Relaxed structures: Fm-3m LiH(100) on R-3m LiCoO2(10-14)

4 cells of LiH(100) on 2 of LiCoO2(10-14), with [01-1] along [1-210]; the film is strained by −0.1% and −0.7% in the plane and +0.3% along its normal. The learned potential PET-MAD placed the film on the substrate, for up to three pairs of terminations. DFT then relaxed up to 6 Å on each side of the interface, with the rest of the substrate held and the rest of the film rigid, and the same atoms of each slab alone.

The interface (18 Co, 36 H, 54 Li and 36 O atoms), relaxed in r2SCAN+rVV10:
144
Lattice="5.6061 0 0 0 5.641 0 0 0 48" pbc="T T F"
Li 0.001 0.209 7.145
Li 2.804 0.209 7.145
O 1.403 1.705 7.147
O 4.207 1.705 7.147
Co 0.001 2.945 7.25
Co 2.804 2.945 7.25
O 1.403 4.269 7.264
O 4.206 4.269 7.264
O 0 3.083 9.076
O 2.803 3.083 9.076
Li 1.399 1.497 9.153
Li 4.202 1.497 9.153
Co 1.402 4.366 9.184
Co 4.205 4.366 9.184
O 0.001 0.011 9.279
O 2.804 0.011 9.279
O 1.401 4.445 11.11
O 4.205 4.445 11.11
Co 0 0.104 11.187
Co 2.803 0.104 11.187
Li 0 2.925 11.187
Li 2.803 2.925 11.187
O 1.401 1.405 11.264
O 4.205 1.405 11.264
O 0 0.197 13.098
O 2.803 0.197 13.098
Co 1.401 1.497 13.175
Co 4.205 1.497 13.175
Li 1.401 4.318 13.175
Li 4.205 4.318 13.175
O 0 2.798 13.252
O 2.803 2.798 13.252
O 1.401 1.59 15.086
O 4.205 1.59 15.086
Li 0 0.07 15.163
Li 2.803 0.07 15.163
Co 0 2.89 15.163
Co 2.803 2.89 15.163
O 1.401 4.191 15.24
O 4.205 4.191 15.24
O 0 2.983 17.075
O 2.803 2.983 17.075
Li 1.401 1.462 17.152
Li 4.205 1.462 17.152
Co 1.401 4.283 17.152
Co 4.205 4.283 17.152
O 0 5.584 17.229
O 2.803 5.584 17.229
Co 0 0.031 19.136
Co 2.803 0.032 19.136
Li 0 2.847 19.137
Li 2.803 2.847 19.137
O 1.402 4.375 19.058
O 4.205 4.375 19.058
O 1.402 1.331 19.222
O 4.205 1.331 19.222
O 0 0.118 21.033
O 2.803 0.118 21.033
Co 1.402 1.413 21.132
Co 4.205 1.413 21.132
Li 1.401 4.199 21.128
Li 4.204 4.199 21.128
O 0 2.698 21.229
O 2.803 2.698 21.229
O 1.402 1.481 23.043
O 4.205 1.481 23.043
Li 0.001 5.509 22.977
Li 2.804 5.509 22.977
O 1.402 4.087 23.114
O 4.205 4.087 23.114
Co 0 2.8 23.165
Co 2.804 2.8 23.165
H 0.001 2.78 24.783
H 2.804 2.78 24.783
Li 1.402 1.266 24.896
Li 4.205 1.266 24.896
Li 1.402 4.275 24.936
Li 4.205 4.275 24.936
H 0.001 5.611 25.128
H 2.804 5.611 25.128
H 1.403 1.406 26.982
H 4.206 1.406 26.982
Li 0.001 2.775 27.038
Li 2.804 2.775 27.038
H 1.403 4.151 26.988
H 4.206 4.151 26.988
Li 0.001 5.603 26.972
Li 2.804 5.603 26.972
Li 1.403 1.361 28.99
Li 4.206 1.361 28.99
H 0.001 2.776 28.992
H 2.804 2.776 28.992
Li 1.403 4.192 28.989
Li 4.206 4.192 28.989
H 0.001 5.597 28.99
H 2.804 5.597 28.99
H 1.403 1.365 30.991
H 4.206 1.365 30.991
Li 0.001 2.776 30.991
Li 2.804 2.776 30.991
H 1.403 4.186 30.991
H 4.206 4.186 30.991
Li 0.001 5.596 30.991
Li 2.804 5.596 30.991
Li 1.403 1.365 32.992
Li 4.206 1.365 32.992
H 0.001 2.776 32.992
H 2.804 2.776 32.992
Li 1.403 4.186 32.992
Li 4.206 4.186 32.992
H 0.001 5.596 32.992
H 2.804 5.596 32.992
H 1.403 1.365 34.994
H 4.206 1.365 34.994
Li 0.001 2.776 34.994
Li 2.804 2.776 34.994
H 1.403 4.186 34.994
H 4.206 4.186 34.994
Li 0.001 5.596 34.994
Li 2.804 5.596 34.994
Li 1.403 1.365 36.995
Li 4.206 1.365 36.995
H 0.001 2.776 36.995
H 2.804 2.776 36.995
Li 1.403 4.186 36.995
Li 4.206 4.186 36.995
H 0.001 5.596 36.995
H 2.804 5.596 36.995
H 1.404 1.366 38.977
H 4.207 1.366 38.977
Li 2.802 2.776 38.98
Li 5.605 2.776 38.98
H 1.404 4.187 38.977
H 4.207 4.187 38.977
Li 2.802 5.597 38.98
Li 5.605 5.597 38.98
Li 1.402 1.364 40.902
Li 4.205 1.364 40.902
Li 1.402 4.185 40.902
Li 4.205 4.185 40.902
H 0.002 2.777 40.964
H 2.805 2.777 40.964
H 0.002 5.597 40.964
H 2.805 5.597 40.964

The strained slab of Fm-3m LiH(100) alone (36 H and 36 Li atoms), relaxed in r2SCAN+rVV10:
72
Lattice="5.6061 0 0 0 5.641 0 0 0 30.24" pbc="T T F"
H 0.001 2.769 7.134
H 2.804 2.769 7.134
H 0.001 5.59 7.134
H 2.804 5.59 7.134
Li 1.403 1.359 7.182
Li 4.206 1.359 7.182
Li 1.403 4.179 7.182
Li 4.206 4.179 7.182
H 1.403 1.359 9.131
H 4.206 1.359 9.131
Li 0.001 2.769 9.126
Li 2.804 2.769 9.126
H 1.403 4.179 9.131
H 4.206 4.179 9.131
Li 0.001 5.59 9.126
Li 2.804 5.59 9.126
Li 1.403 1.359 11.116
Li 4.206 1.359 11.116
H 0.002 2.769 11.118
H 2.805 2.769 11.118
Li 1.403 4.179 11.116
Li 4.206 4.179 11.116
H 0.002 5.59 11.118
H 2.805 5.59 11.118
H 1.404 1.359 13.101
H 4.207 1.359 13.101
Li 0.002 2.769 13.101
Li 2.805 2.769 13.101
H 1.404 4.179 13.101
H 4.207 4.179 13.101
Li 0.002 5.59 13.101
Li 2.805 5.59 13.101
Li 1.404 1.359 15.102
Li 4.207 1.359 15.102
H 0.002 2.769 15.102
H 2.805 2.769 15.102
Li 1.404 4.179 15.102
Li 4.207 4.179 15.102
H 0.002 5.59 15.102
H 2.805 5.59 15.102
H 1.404 1.359 17.104
H 4.207 1.359 17.104
Li 0.002 2.769 17.104
Li 2.805 2.769 17.104
H 1.404 4.179 17.104
H 4.207 4.179 17.104
Li 0.002 5.59 17.104
Li 2.805 5.59 17.104
Li 1.404 1.359 19.106
Li 4.207 1.359 19.106
H 0.002 2.769 19.106
H 2.805 2.769 19.106
Li 1.404 4.179 19.106
Li 4.207 4.179 19.106
H 0.002 5.59 19.106
H 2.805 5.59 19.106
H 1.405 1.36 21.087
H 4.208 1.36 21.087
Li 0 2.77 21.09
Li 2.803 2.77 21.09
H 1.405 4.18 21.087
H 4.208 4.18 21.087
Li 0 5.59 21.09
Li 2.803 5.59 21.09
Li 1.403 1.358 23.012
Li 4.206 1.358 23.012
Li 1.403 4.178 23.012
Li 4.206 4.178 23.012
H 0.002 2.77 23.075
H 2.805 2.77 23.075
H 0.002 5.591 23.075
H 2.805 5.591 23.075
